Relaxed surfaces of MgTi3N (Pm-3m)

Miller indices refer to the conventional cell with roughly a = 4.2 Å. A slab's termination, or an adsorbate's site, needn't be the most stable one. Unless it was free, the lattice is the bulk crystal's, which may come from another functional.

A (100) slab with S added as an adsorbate (Mg4N4STi12), relaxed in r2SCAN with the first 10 atoms held:
21
Lattice="4.1785 4.1785 0 -4.1785 4.1785 0 0 0 20.9677" pbc="T T F"
Mg 0 0 6.033
Mg 0 4.178 6.033
Ti -2.089 2.089 6.222
Ti 2.089 2.089 6.222
N -2.089 2.089 8.189
Ti 0 2.089 8.189
N 2.089 2.089 8.189
Ti -2.089 4.178 8.189
Ti 2.089 4.178 8.189
Ti 0 6.268 8.189
Mg 0 0 10.28
Ti -2.089 2.089 10.265
Ti 2.089 2.089 10.265
Mg 0 4.179 10.323
Ti 0 2.036 12.417
N -2.089 2.09 12.405
N 2.089 2.09 12.405
Ti -2.143 4.179 12.417
Ti 2.143 4.179 12.417
Ti 0 6.321 12.418
S 0 0.001 13.799

A (100) slab with S added as an adsorbate (Mg4N4STi12), relaxed in r2SCAN with the first 10 atoms held:
21
Lattice="4.1785 4.1785 0 -4.1785 4.1785 0 0 0 20.9677" pbc="T T F"
N -2.089 2.089 5.976
N 2.089 2.089 5.976
Ti 0 2.089 6.174
Ti -2.089 4.178 6.174
Ti 2.089 4.178 6.174
Ti 0 6.268 6.174
Mg 0 0 8.189
Ti -2.089 2.089 8.189
Ti 2.089 2.089 8.189
Mg 0 4.178 8.189
Ti 2.089 4.179 10.235
N -2.089 2.112 10.266
N -2.089 6.246 10.266
Ti 0 2.089 10.38
Ti -2.089 4.179 10.385
Ti 0 6.268 10.38
Ti 2.089 2.398 12.288
Ti 2.089 5.96 12.288
Mg -4.004 4.179 12.539
Mg -0.174 4.179 12.539
S 2.089 4.179 13.927
